Relaxed structures from a DFT study of gaseous S(NH2)2; name: diamidosulfur

They can include metastable forms and fragments. An ion may have rearranged or come apart. Learned potentials proposed many of the starting structures.

The neutral form of S(NH2)2 (4 H, 2 N and 1 S atoms, singlet), relaxed in ωB97X-D3(BJ):
7
pbc="F F F"
S 0.359 -0.437 -0.972
N -1.234 -0.057 -0.621
H -1.451 0.925 -0.53
H -1.688 -0.627 0.078
N 1.339 -0.071 0.336
H 1.218 -0.641 1.16
H 1.457 0.909 0.548

The cation of S(NH2)2 (4 H, 2 N and 1 S atoms, charge +1, doublet), relaxed in ωB97X-D3(BJ):
7
pbc="F F F"
S 0.336 -0.435 -0.852
N -1.018 0.397 -0.588
H -1.47 0.823 -1.388
H -1.577 0.226 0.241
N 1.011 -0.385 0.609
H 1.03 0.477 1.142
H 1.688 -1.102 0.837

The neutral form of N(S)H2 (2 H, 1 N and 1 S atoms, doublet), relaxed in ωB97X-D3(BJ):
4
pbc="F F F"
N -0.055 0.013 -0.134
S 0.56 -0.128 1.369
H 0.315 -0.521 -0.904
H -0.82 0.636 -0.332

The cation of N(S)H2 (2 H, 1 N and 1 S atoms, charge +1, singlet), relaxed in ωB97X-D3(BJ):
4
pbc="F F F"
N -0.036 0.001 -0.109
S 0.453 -0.009 1.355
H 0.396 -0.586 -0.829
H -0.812 0.594 -0.418

The anion of N(S)H2 (2 H, 1 N and 1 S atoms, charge -1, singlet), relaxed in ωB97X-D3(BJ):
4
pbc="F F F"
N 0.129 0.28 -0.277
S 0.504 -0.208 1.418
H 0.232 -0.557 -0.842
H -0.865 0.485 -0.298
